Relaxed point defects in KCdP (P63/mmc)

Each is one defect in a periodic cell, named by the atoms that it adds and removes. Nearby atoms may have rearranged, and its site needn't be the most stable one. Unless it was free, the lattice is the bulk crystal's, which may come from another functional.

K in place of one P atom (Cd18K19P17, charge +1, atomic moments summing to 0.5 μB), relaxed in r2SCAN:
54
Lattice="0 0 9.9419 13.1892 0 0 6.5946 11.4222 0" pbc="T T T"
K 4.396 0.012 0.034
K 6.573 3.775 0.012
K 4.412 7.594 0.009
K 8.781 7.624 0.008
K 8.828 0.019 0.063
K 13 2.656 0.548
Cd 2.159 1.286 2.439
Cd 6.607 1.245 2.517
P 4.416 2.499 2.528
P 8.794 2.512 2.536
P 6.599 6.321 2.477
P 10.957 6.313 2.506
P 15.448 6.326 2.499
Cd 11.003 8.878 2.514
Cd 15.399 8.886 2.506
P 8.801 10.123 2.53
P 13.199 10.12 2.511
P 17.613 10.103 2.529
Cd 4.453 5.019 2.584
Cd 8.741 5.034 2.623
Cd 13.21 5.288 2.576
Cd 6.619 8.83 2.585
Cd 10.997 1.233 2.687
K 4.394 0.002 4.969
K 2.235 3.793 4.964
K 6.593 3.755 5.003
K 10.971 3.825 4.991
K 8.809 7.622 5.001
K 17.577 7.615 4.999
K 13.204 7.695 5.043
K 6.63 11.367 4.986
K 15.37 11.403 5.015
Cd 13.2 2.536 7.337
P 8.785 5.089 7.334
Cd 4.403 2.525 7.429
Cd 8.799 2.528 7.437
P 4.401 5.077 7.394
Cd 6.59 6.347 7.413
Cd 11.003 6.367 7.426
Cd 15.381 6.353 7.45
P 6.601 8.881 7.408
Cd 8.814 10.158 7.442
P 6.604 1.278 7.507
P 11.006 8.897 7.46
P 15.395 8.893 7.469
Cd 13.202 10.178 7.495
Cd 17.584 10.172 7.468
P 2.189 1.279 7.581
P 13.188 5.059 7.61
P 11.021 1.295 7.707
K 2.603 3.973 9.914
K 10.451 4.094 9.886
K 13.199 7.654 9.926
K 6.631 10.988 9.934

K in place of one Cd atom (Cd17K19P18, charge -1), relaxed in r2SCAN:
54
Lattice="0 0 9.9419 13.1892 0 0 6.5946 11.4222 0" pbc="T T T"
K 10.736 4.009 0.048
K 6.625 11.112 0.036
P 13.18 2.533 2.147
Cd 2.188 1.267 2.409
Cd 6.591 1.261 2.447
Cd 10.989 1.264 2.43
P 4.392 2.53 2.44
P 8.783 2.539 2.414
Cd 13.189 5.069 2.415
Cd 15.387 8.874 2.448
P 13.187 10.145 2.438
P 17.586 10.14 2.444
P 10.981 6.34 2.518
P 15.386 6.337 2.49
Cd 10.988 8.879 2.473
P 8.785 10.142 2.502
Cd 4.389 5.062 2.564
Cd 8.774 5.074 2.587
P 6.582 6.332 2.595
Cd 6.589 8.858 2.578
K 15.351 11.4 4.923
K 4.407 0.008 4.962
K 13.223 0.111 5.038
K 6.587 3.773 5.021
K 8.82 7.633 5.033
K 13.198 7.635 4.965
K 17.558 7.62 5.019
K 15.232 3.726 5.103
K 11.13 3.776 5.053
P 10.938 1.227 7.054
P 2.246 1.242 7.268
P 13.197 5.156 7.292
Cd 4.392 2.5 7.421
Cd 8.828 2.506 7.381
P 4.393 5.081 7.439
Cd 6.599 6.347 7.446
Cd 11.042 6.38 7.417
Cd 15.353 6.381 7.422
Cd 8.835 10.189 7.418
Cd 17.568 10.191 7.384
P 6.611 1.289 7.486
P 8.811 5.087 7.466
P 6.606 8.891 7.487
P 10.996 8.899 7.504
P 15.404 8.901 7.52
Cd 13.199 10.17 7.45
K 13.11 2.507 8.628
K 4.397 0.004 9.873
K 8.815 0.015 9.854
K 6.598 3.798 9.893
K 2.416 3.941 9.932
K 8.799 7.618 9.911
K 13.192 7.619 9.877
K 17.584 7.614 9.898

Cd in place of one P atom (Cd19K18P17, charge -3), relaxed in r2SCAN:
54
Lattice="0 0 9.9419 13.1892 0 0 6.5946 11.4222 0" pbc="T T T"
K 4.335 0.04 0.04
K 8.853 0.043 0.035
K 6.591 3.778 0.038
K 2.51 4.006 0.001
K 10.661 4.003 0.012
K 8.818 7.608 0.044
K 13.214 7.583 0.007
K 17.566 7.614 0.042
K 6.602 11.045 0.023
Cd 13.194 2.593 1.333
Cd 13.172 5.087 2.241
Cd 2.106 1.281 2.317
Cd 11.092 1.29 2.308
P 13.196 10.148 2.407
Cd 6.6 1.289 2.533
P 4.408 2.509 2.518
P 8.786 2.514 2.518
P 6.586 6.302 2.503
Cd 10.991 8.862 2.534
Cd 15.413 8.88 2.541
P 8.808 10.093 2.543
Cd 4.375 5.049 2.604
Cd 8.798 5.053 2.615
Cd 6.601 8.835 2.583
P 17.592 10.111 2.562
P 15.399 6.381 2.681
P 10.967 6.372 2.77
K 4.354 0.033 4.883
K 8.849 0.037 4.878
K 13.188 0.115 4.933
K 11.157 3.728 4.928
K 15.201 3.72 4.918
K 13.204 7.598 4.929
K 6.586 3.781 4.991
K 8.8 7.633 5.009
K 17.578 7.621 5.001
P 11.032 1.288 7.225
P 2.15 1.291 7.256
P 13.195 5.044 7.284
Cd 4.345 2.507 7.397
Cd 8.835 2.505 7.394
P 4.4 5.087 7.419
P 8.798 5.087 7.436
Cd 11.054 6.346 7.397
Cd 15.337 6.342 7.389
Cd 8.813 10.208 7.407
Cd 17.569 10.206 7.406
P 6.591 1.295 7.474
Cd 6.599 6.344 7.457
P 6.598 8.881 7.452
P 10.992 8.894 7.518
P 15.392 8.893 7.524
Cd 13.193 10.179 7.465
Cd 13.173 2.517 8.351

One interstitial Cd atom (Cd37K36P36, charge +2), relaxed in r2SCAN:
109
Lattice="13.1892 0 0 6.5946 11.4222 0 0 0 19.8837" pbc="T T T"
Cd 2.199 0.046 0.026
K 6.633 3.843 0.03
K 10.949 3.845 0.029
K 15.388 3.882 0.024
K 18.981 11.403 -0.001
P 8.801 10.258 2.204
P 13.147 2.565 2.428
Cd 6.538 8.917 2.44
Cd 11.058 8.909 2.437
P 4.445 2.569 2.486
P 8.794 2.591 2.494
Cd 4.418 5.114 2.542
Cd 8.798 5.122 2.541
Cd 13.182 5.11 2.533
P 15.393 6.344 2.484
P 6.61 6.398 2.49
P 10.987 6.39 2.471
Cd 10.944 1.31 2.648
Cd 2.203 1.47 2.613
Cd 15.393 8.863 2.564
P 13.233 10.182 2.616
P 17.55 10.184 2.62
Cd 6.647 1.308 2.652
K 4.43 0.013 5.045
K 13.159 0.014 5.044
K 8.795 7.589 5.037
K 6.604 3.849 5.063
K 10.983 3.849 5.062
K 15.39 3.889 5.076
K 13.183 7.631 5.052
K 17.593 7.632 5.054
K 15.386 11.388 5.088
P 2.193 1.273 7.405
P 6.595 8.888 7.431
P 10.98 8.888 7.428
P 6.588 1.27 7.463
P 10.988 1.271 7.457
Cd 4.393 2.543 7.487
Cd 8.786 2.538 7.494
Cd 13.181 2.543 7.489
P 4.392 5.083 7.484
P 8.788 5.079 7.465
P 13.184 5.082 7.479
Cd 6.589 6.349 7.506
Cd 10.984 6.349 7.506
Cd 15.382 6.356 7.523
P 15.383 8.888 7.497
Cd 8.787 10.159 7.477
Cd 13.181 10.152 7.501
Cd 17.583 10.153 7.501
K 2.198 3.794 9.946
K 6.592 3.796 9.941
K 10.991 3.796 9.941
K 8.791 7.627 9.945
K 6.603 11.42 9.946
K 10.982 11.419 9.945
K 15.387 11.421 9.949
K 13.185 7.625 9.953
K 17.589 7.625 9.954
Cd 2.204 1.26 12.416
Cd 6.596 1.268 12.396
Cd 11 1.268 12.394
P 8.797 2.533 12.396
Cd 4.4 5.07 12.387
Cd 8.798 5.068 12.372
Cd 13.195 5.069 12.388
P 6.598 6.339 12.41
P 10.995 6.339 12.415
P 15.391 6.339 12.427
Cd 6.596 8.878 12.406
Cd 10.999 8.878 12.405
Cd 15.392 8.881 12.403
P 13.192 10.15 12.442
P 17.589 10.151 12.435
P 4.394 2.531 12.466
P 13.201 2.531 12.47
P 8.797 10.146 12.482
K 8.793 0.032 14.802
K 6.589 3.79 14.841
K 10.995 3.791 14.843
K 8.79 7.544 14.824
K 4.389 7.568 14.827
K 13.194 7.567 14.829
K 15.384 3.834 14.876
K 11.012 11.404 14.857
K 19.759 11.405 14.854
Cd 13.238 10.101 17.234
Cd 17.532 10.104 17.227
P 6.633 1.23 17.275
P 10.946 1.231 17.277
Cd 8.788 2.555 17.328
Cd 15.381 6.293 17.348
Cd 8.788 9.964 17.317
P 4.384 5.024 17.407
P 13.19 5.03 17.428
P 8.787 5.075 17.414
Cd 6.576 6.308 17.35
Cd 10.994 6.312 17.36
P 15.387 8.823 17.39
P 6.549 8.851 17.399
Cd 4.46 2.505 17.455
Cd 13.116 2.511 17.457
P 11.032 8.853 17.458
P 2.191 1.172 17.694
K 8.792 7.551 19.872
K 13.232 7.574 19.859
K 17.547 7.574 19.859
K 11.794 11.393 19.881
K 15.388 11.417 19.88

Cd in place of one P atom (Cd37K36P35, charge +3), relaxed in r2SCAN:
108
Lattice="13.1892 0 0 6.5946 11.4222 0 0 0 19.8837" pbc="T T T"
Cd 10.639 1.05 2.483
Cd 2.492 1.065 2.483
Cd 6.584 1.226 2.484
Cd 13.199 2.534 2.485
P 4.438 2.585 2.479
P 8.749 2.591 2.489
Cd 4.43 5.097 2.483
Cd 8.764 5.11 2.486
Cd 13.172 5.411 2.483
P 6.593 6.33 2.485
P 10.928 6.387 2.49
P 15.452 6.362 2.476
Cd 6.61 8.818 2.484
Cd 11.037 8.907 2.485
Cd 15.342 8.894 2.484
P 8.795 10.065 2.477
P 17.61 10.068 2.489
P 13.202 10.163 2.482
K 6.592 3.816 5.085
K 2.305 3.867 5.099
K 10.884 3.878 5.095
K 4.398 7.602 5.083
K 8.804 7.614 5.076
K 13.182 7.676 5.135
K 6.604 11.285 5.088
K 11.046 11.381 5.137
K 15.315 11.38 5.149
P 2.193 1.261 7.404
P 10.983 1.26 7.401
P 13.184 5.068 7.406
P 6.589 1.262 7.503
Cd 4.396 2.532 7.533
Cd 8.783 2.534 7.531
Cd 13.183 2.529 7.455
P 4.392 5.07 7.48
P 8.785 5.071 7.478
Cd 6.59 6.339 7.527
Cd 10.983 6.343 7.536
Cd 15.384 6.343 7.533
P 6.589 8.873 7.476
P 10.986 8.877 7.505
P 15.38 8.877 7.502
Cd 8.788 10.14 7.534
Cd 17.58 10.141 7.53
Cd 13.182 10.146 7.589
K 4.384 0.001 9.98
K 8.802 0.001 9.98
K 13.187 0.009 9.957
K 6.592 3.81 9.975
K 11.004 3.794 9.956
K 15.37 3.794 9.956
K 4.401 7.605 9.974
K 8.784 7.605 9.974
K 13.187 7.598 9.98
Cd 2.191 1.263 12.426
Cd 6.589 1.262 12.425
Cd 10.988 1.263 12.426
P 4.401 2.541 12.425
P 8.803 2.54 12.425
P 13.196 2.541 12.426
Cd 4.388 5.068 12.425
Cd 8.79 5.067 12.425
Cd 13.184 5.067 12.426
P 6.602 6.348 12.425
P 11 6.346 12.425
P 15.393 6.346 12.425
Cd 6.589 8.878 12.426
Cd 10.985 8.876 12.425
Cd 15.382 8.876 12.425
P 8.799 10.158 12.425
P 13.197 10.156 12.425
P 17.594 10.158 12.425
K 4.385 0.002 14.874
K 8.801 0.001 14.875
K 13.187 0.009 14.9
K 6.592 3.81 14.881
K 11.003 3.795 14.9
K 15.372 3.796 14.901
K 4.4 7.606 14.882
K 8.785 7.606 14.881
K 13.189 7.598 14.875
Cd 4.396 2.532 17.327
Cd 8.784 2.533 17.329
Cd 6.591 6.339 17.333
Cd 10.984 6.342 17.324
Cd 15.385 6.342 17.329
Cd 8.789 10.139 17.325
Cd 13.183 10.145 17.27
Cd 17.581 10.141 17.332
P 6.589 1.26 17.353
Cd 13.183 2.529 17.409
P 4.394 5.07 17.379
P 8.787 5.07 17.382
P 6.59 8.873 17.383
P 10.987 8.876 17.351
P 15.382 8.876 17.354
P 2.194 1.26 17.456
P 10.984 1.26 17.466
P 13.184 5.067 17.457
K 13.184 7.677 19.72
K 11.048 11.38 19.718
K 15.316 11.378 19.708
K 6.595 3.812 19.771
K 2.308 3.868 19.759
K 10.882 3.878 19.767
K 4.399 7.605 19.772
K 8.804 7.61 19.78
K 6.609 11.283 19.77

P in place of one Cd atom (Cd35K36P37, charge +2, atomic moments summing to 0.5 μB), relaxed in r2SCAN:
108
Lattice="13.1892 0 0 6.5946 11.4222 0 0 0 19.8837" pbc="T T T"
K 6.596 3.808 0.003
K 4.407 7.6 0.004
K 8.785 7.6 0.004
Cd 2.201 1.264 2.443
Cd 10.991 1.265 2.441
P 13.196 2.54 2.404
Cd 13.19 5.075 2.443
Cd 6.596 1.269 2.457
P 4.404 2.54 2.486
P 8.8 2.539 2.485
Cd 4.396 5.073 2.481
Cd 8.797 5.073 2.482
P 6.602 6.348 2.5
P 10.998 6.348 2.486
P 15.395 6.348 2.488
Cd 6.596 8.883 2.481
Cd 10.99 8.879 2.46
Cd 15.392 8.878 2.459
P 8.8 10.153 2.486
P 13.197 10.154 2.477
P 17.592 10.154 2.487
K 13.183 0.073 4.92
K 6.595 3.806 4.949
K 11.061 3.764 4.923
K 15.323 3.773 4.912
K 13.189 7.616 4.913
K 10.998 11.419 4.916
K 15.381 11.413 4.91
K 4.397 7.612 4.952
K 8.796 7.612 4.959
P 1.949 1.408 7.268
P 11.221 1.392 7.33
P 13.19 4.786 7.27
P 6.595 1.268 7.439
P 15.388 8.88 7.442
Cd 4.341 2.561 7.46
Cd 8.835 2.563 7.459
P 4.397 5.075 7.471
P 8.794 5.081 7.49
Cd 6.592 6.34 7.483
Cd 10.998 6.29 7.477
Cd 15.38 6.281 7.467
P 6.599 8.874 7.497
P 10.994 8.883 7.475
Cd 8.752 10.181 7.471
Cd 13.191 10.151 7.457
Cd 17.625 10.17 7.452
P 13.189 2.523 7.947
K 13.187 0.043 10.037
K 6.598 3.806 9.971
K 11.037 3.78 10.024
K 15.332 3.779 10.02
K 4.393 7.608 9.968
K 8.799 7.609 9.971
K 13.194 7.63 9.997
K 11.018 11.412 9.998
K 15.375 11.418 9.99
Cd 6.599 1.268 12.449
P 4.403 2.538 12.413
P 8.801 2.539 12.417
Cd 4.397 5.073 12.438
Cd 8.797 5.074 12.439
P 6.602 6.343 12.431
P 11.002 6.347 12.424
P 15.392 6.348 12.417
Cd 6.597 8.877 12.439
Cd 10.992 8.88 12.448
Cd 15.392 8.881 12.449
P 8.8 10.154 12.422
P 13.196 10.153 12.43
P 17.593 10.154 12.417
Cd 2.2 1.267 12.482
Cd 10.993 1.266 12.483
Cd 13.193 5.073 12.482
P 13.195 2.54 12.557
K 2.207 3.805 14.931
K 6.596 3.802 14.917
K 10.983 3.805 14.932
K 4.401 7.606 14.916
K 8.791 7.607 14.916
K 13.19 7.611 14.923
K 6.595 11.404 14.93
K 10.996 11.412 14.922
K 15.383 11.412 14.922
P 2.192 1.254 17.406
P 6.587 1.254 17.403
P 10.981 1.254 17.405
Cd 4.401 2.532 17.406
Cd 8.794 2.532 17.406
Cd 13.193 2.533 17.404
P 4.39 5.062 17.403
P 8.783 5.062 17.404
P 13.181 5.064 17.406
Cd 6.598 6.34 17.402
Cd 10.994 6.341 17.406
Cd 15.391 6.341 17.405
P 6.586 8.869 17.404
P 10.983 8.87 17.403
P 15.379 8.869 17.403
Cd 8.797 10.147 17.406
Cd 13.192 10.148 17.406
Cd 17.588 10.147 17.406
K 2.208 3.802 19.877
K 10.984 3.801 19.877
K 13.192 7.603 19.88
K 6.596 11.403 19.878
K 10.994 11.409 19.88
K 15.389 11.409 19.88

Cd in place of one P atom (Cd37K36P35, charge +2, atomic moments summing to 0.4 μB), relaxed in r2SCAN:
108
Lattice="13.1892 0 0 6.5946 11.4222 0 0 0 19.8837" pbc="T T T"
Cd 2.427 1.082 2.48
Cd 10.643 1.059 2.483
Cd 6.575 1.227 2.483
Cd 13.196 2.546 2.487
P 4.424 2.573 2.483
P 8.75 2.601 2.483
Cd 4.426 5.086 2.482
Cd 8.757 5.118 2.483
Cd 13.149 5.362 2.483
P 6.58 6.337 2.482
P 10.922 6.395 2.484
P 15.439 6.35 2.482
Cd 6.613 8.832 2.483
Cd 11.026 8.898 2.484
Cd 15.345 8.876 2.483
P 8.804 10.067 2.481
P 17.613 10.075 2.484
P 13.204 10.16 2.483
K 6.588 3.805 5.072
K 2.303 3.868 5.083
K 10.883 3.892 5.08
K 4.396 7.602 5.069
K 8.793 7.613 5.06
K 13.172 7.659 5.108
K 6.61 11.288 5.078
K 11.021 11.385 5.11
K 15.318 11.378 5.13
P 2.191 1.261 7.391
P 10.981 1.259 7.368
Cd 13.179 2.528 7.443
P 13.181 5.067 7.389
P 6.589 1.259 7.476
Cd 4.393 2.528 7.518
Cd 8.782 2.529 7.511
P 4.39 5.068 7.461
P 8.781 5.069 7.458
Cd 6.585 6.336 7.519
Cd 10.977 6.341 7.528
Cd 15.38 6.341 7.519
P 6.586 8.87 7.457
P 10.981 8.876 7.483
P 15.38 8.877 7.475
Cd 8.783 10.14 7.528
Cd 17.577 10.141 7.513
Cd 13.179 10.144 7.565
K 4.385 -0.001 9.993
K 13.181 0.007 9.97
K 6.591 3.805 9.987
K 10.998 3.789 9.969
K 15.37 3.792 9.969
K 4.396 7.605 9.987
K 8.782 7.604 9.991
K 13.185 7.6 9.992
K 15.391 11.421 9.991
Cd 2.198 1.268 12.425
Cd 6.596 1.268 12.424
Cd 10.994 1.268 12.425
P 4.395 2.536 12.424
P 8.796 2.536 12.425
P 13.19 2.536 12.424
Cd 4.395 5.073 12.424
Cd 8.796 5.073 12.424
Cd 13.191 5.073 12.425
P 6.595 6.343 12.424
P 10.993 6.341 12.424
P 15.387 6.341 12.424
Cd 6.596 8.884 12.424
Cd 10.992 8.882 12.424
Cd 15.389 8.881 12.424
P 8.792 10.153 12.424
P 13.19 10.152 12.424
P 17.587 10.153 12.424
K 4.387 0.001 14.861
K 13.184 0.007 14.884
K 6.591 3.805 14.867
K 10.998 3.792 14.885
K 15.372 3.794 14.884
K 4.397 7.607 14.866
K 8.783 7.605 14.863
K 13.186 7.603 14.862
K 15.392 11.421 14.863
Cd 4.394 2.528 17.342
Cd 8.783 2.529 17.347
Cd 6.587 6.337 17.339
Cd 10.979 6.341 17.331
Cd 15.382 6.343 17.339
Cd 8.785 10.14 17.331
Cd 13.18 10.144 17.294
Cd 17.578 10.143 17.345
P 6.59 1.259 17.383
Cd 13.181 2.529 17.418
P 4.391 5.069 17.397
P 8.783 5.069 17.401
P 6.588 8.872 17.401
P 10.982 8.876 17.375
P 15.382 8.878 17.384
P 2.192 1.262 17.47
P 10.983 1.262 17.489
P 13.182 5.068 17.47
K 13.173 7.66 19.747
K 11.023 11.384 19.743
K 15.319 11.378 19.725
K 6.589 3.804 19.782
K 2.305 3.87 19.773
K 10.884 3.89 19.776
K 4.397 7.603 19.784
K 8.793 7.612 19.795
K 6.609 11.289 19.777

One K vacancy (Cd36K35P36, charge -1), relaxed in r2SCAN:
107
Lattice="13.1892 0 0 6.5946 11.4222 0 0 0 19.8837" pbc="T T T"
K 4.331 0.002 -0.002
K 8.857 0.003 0.001
K 11.023 3.754 -0.001
K 13.188 7.618 0.019
K 8.761 7.673 0.001
K 17.618 7.673 0.002
Cd 2.129 1.229 2.433
Cd 11.068 1.228 2.432
Cd 6.599 1.287 2.442
Cd 4.413 5.071 2.442
Cd 8.783 5.07 2.444
Cd 6.598 8.969 2.434
P 4.372 2.524 2.45
P 8.824 2.523 2.46
Cd 13.193 5.088 2.497
P 10.986 6.343 2.494
P 15.397 6.343 2.479
P 6.597 6.38 2.462
Cd 11.002 8.882 2.499
Cd 15.382 8.881 2.498
P 13.191 10.163 2.477
P 13.191 2.57 2.642
P 8.821 10.139 2.644
P 17.561 10.139 2.633
K 4.386 0.019 4.944
K 8.8 0.018 4.945
K 2.21 3.787 4.943
K 6.594 3.806 4.934
K 10.978 3.786 4.944
K 4.416 7.609 4.946
K 8.769 7.61 4.945
K 13.188 7.612 4.959
K 6.592 11.418 4.975
P 2.196 1.267 7.49
P 6.591 1.268 7.466
P 10.987 1.266 7.491
Cd 4.392 2.535 7.46
Cd 8.788 2.535 7.46
Cd 13.185 2.537 7.456
P 4.395 5.072 7.466
P 8.788 5.072 7.467
P 13.186 5.075 7.475
Cd 6.59 6.342 7.46
Cd 10.985 6.341 7.45
Cd 15.384 6.341 7.451
P 6.591 8.879 7.491
P 10.99 8.879 7.475
P 15.382 8.879 7.475
Cd 8.79 10.148 7.455
Cd 17.579 10.148 7.456
Cd 13.184 10.151 7.451
K 0 0.002 9.942
K 4.395 0.003 9.942
K 8.794 0.002 9.942
K 2.199 3.81 9.942
K 6.595 3.809 9.944
K 10.991 3.81 9.942
K 8.792 7.617 9.941
K 13.189 7.617 9.939
K 17.586 7.618 9.941
Cd 2.205 1.277 12.428
Cd 6.6 1.274 12.432
Cd 10.993 1.277 12.428
P 4.402 2.546 12.408
P 8.794 2.546 12.408
P 13.193 2.545 12.392
Cd 4.4 5.084 12.432
Cd 8.799 5.084 12.433
Cd 13.194 5.083 12.423
P 6.598 6.35 12.408
P 10.997 6.353 12.416
P 15.389 6.353 12.417
Cd 6.599 8.888 12.427
Cd 10.996 8.89 12.423
Cd 15.392 8.89 12.423
P 8.797 10.158 12.392
P 13.193 10.158 12.417
P 17.587 10.158 12.393
K 13.191 0.007 14.908
K 6.596 3.814 14.924
K 11.015 3.815 14.938
K 15.368 3.816 14.938
K 8.806 7.639 14.938
K 13.189 7.619 14.949
K 17.574 7.639 14.94
K 10.984 11.407 14.938
K 15.398 11.406 14.94
P 2.223 1.287 17.248
P 10.963 1.287 17.24
P 6.592 8.855 17.241
P 6.592 1.262 17.407
Cd 4.402 2.545 17.385
Cd 8.781 2.544 17.385
Cd 13.186 2.457 17.449
P 13.186 5.045 17.422
P 4.387 5.083 17.403
P 8.798 5.082 17.39
Cd 6.591 6.338 17.386
Cd 11.001 6.355 17.439
Cd 15.371 6.355 17.442
P 10.959 8.902 17.423
P 15.412 8.901 17.433
Cd 13.185 10.138 17.441
Cd 8.715 10.197 17.452
Cd 17.654 10.196 17.451
K 2.166 3.752 19.881
K 6.595 3.808 19.864

One Cd vacancy (Cd35K36P36, charge -2), relaxed in r2SCAN:
107
Lattice="13.1892 0 0 6.5946 11.4222 0 0 0 19.8837" pbc="T T T"
K 2.197 3.801 0.033
K 6.592 3.814 0.041
K 10.989 3.802 0.033
K 4.409 7.603 0.044
K 8.778 7.603 0.044
K 13.187 7.607 0.027
K 6.593 11.411 0.038
K 10.981 11.418 0.028
K 15.394 11.417 0.027
P 4.398 2.535 2.441
P 8.794 2.536 2.437
P 13.192 2.534 2.436
P 10.999 6.346 2.439
P 15.384 6.345 2.437
P 13.192 10.148 2.442
Cd 2.2 1.271 2.533
Cd 6.598 1.268 2.508
Cd 10.996 1.273 2.534
Cd 13.192 5.071 2.534
P 6.597 6.339 2.491
Cd 10.99 8.884 2.51
Cd 15.397 8.884 2.509
P 8.791 10.157 2.453
P 17.592 10.159 2.454
Cd 4.385 5.069 2.56
Cd 8.812 5.068 2.561
Cd 6.598 8.892 2.573
K 13.19 7.612 5.029
K 10.983 11.42 5.032
K 15.395 11.42 5.03
K 6.596 3.786 5.056
K 8.812 7.615 5.059
K 17.57 7.616 5.057
K 13.187 0.214 5.232
K 11.187 3.697 5.228
K 15.212 3.71 5.212
P 2.181 1.282 7.458
P 6.585 1.268 7.459
P 10.991 1.267 7.457
Cd 4.367 2.478 7.459
Cd 8.812 2.473 7.458
P 13.195 5.046 7.456
P 4.386 5.068 7.458
P 8.807 5.06 7.459
Cd 6.597 6.34 7.459
Cd 11.058 6.347 7.458
Cd 15.32 6.348 7.457
P 6.589 8.895 7.459
P 10.988 8.877 7.46
P 15.38 8.87 7.459
Cd 13.185 10.15 7.459
Cd 8.823 10.202 7.46
Cd 17.541 10.196 7.458
K 13.186 0.213 9.683
K 11.187 3.697 9.684
K 15.21 3.71 9.701
K 4.388 -0.001 9.883
K 6.596 3.786 9.859
K 8.812 7.614 9.854
K 13.19 7.612 9.884
K 17.57 7.615 9.856
K 15.396 11.421 9.883
Cd 4.385 5.067 12.348
Cd 8.812 5.067 12.346
Cd 6.598 8.892 12.335
Cd 2.2 1.272 12.377
Cd 6.598 1.267 12.403
Cd 10.996 1.273 12.375
Cd 13.192 5.072 12.375
P 6.597 6.339 12.419
Cd 10.989 8.885 12.399
Cd 15.397 8.885 12.399
P 4.399 2.534 12.476
P 8.795 2.534 12.469
P 13.192 2.534 12.469
P 10.998 6.346 12.47
P 15.384 6.346 12.467
P 13.191 10.148 12.466
P 8.79 10.157 12.455
P 17.593 10.159 12.455
K 2.197 3.803 14.881
K 6.593 3.815 14.875
K 10.988 3.803 14.881
K 4.408 7.604 14.869
K 8.778 7.604 14.869
K 13.188 7.607 14.887
K 6.593 11.412 14.875
K 10.982 11.418 14.887
K 15.393 11.419 14.887
P 2.194 1.26 17.402
P 6.591 1.262 17.402
P 10.987 1.261 17.401
Cd 4.392 2.531 17.402
Cd 8.787 2.531 17.403
Cd 13.184 2.53 17.399
P 4.394 5.069 17.402
P 8.788 5.069 17.402
P 13.185 5.069 17.402
Cd 6.59 6.336 17.401
Cd 10.984 6.339 17.402
Cd 15.384 6.338 17.403
P 6.591 8.874 17.402
P 10.987 8.877 17.402
P 15.384 8.876 17.402
Cd 8.787 10.143 17.401
Cd 13.184 10.146 17.402
Cd 17.581 10.144 17.401
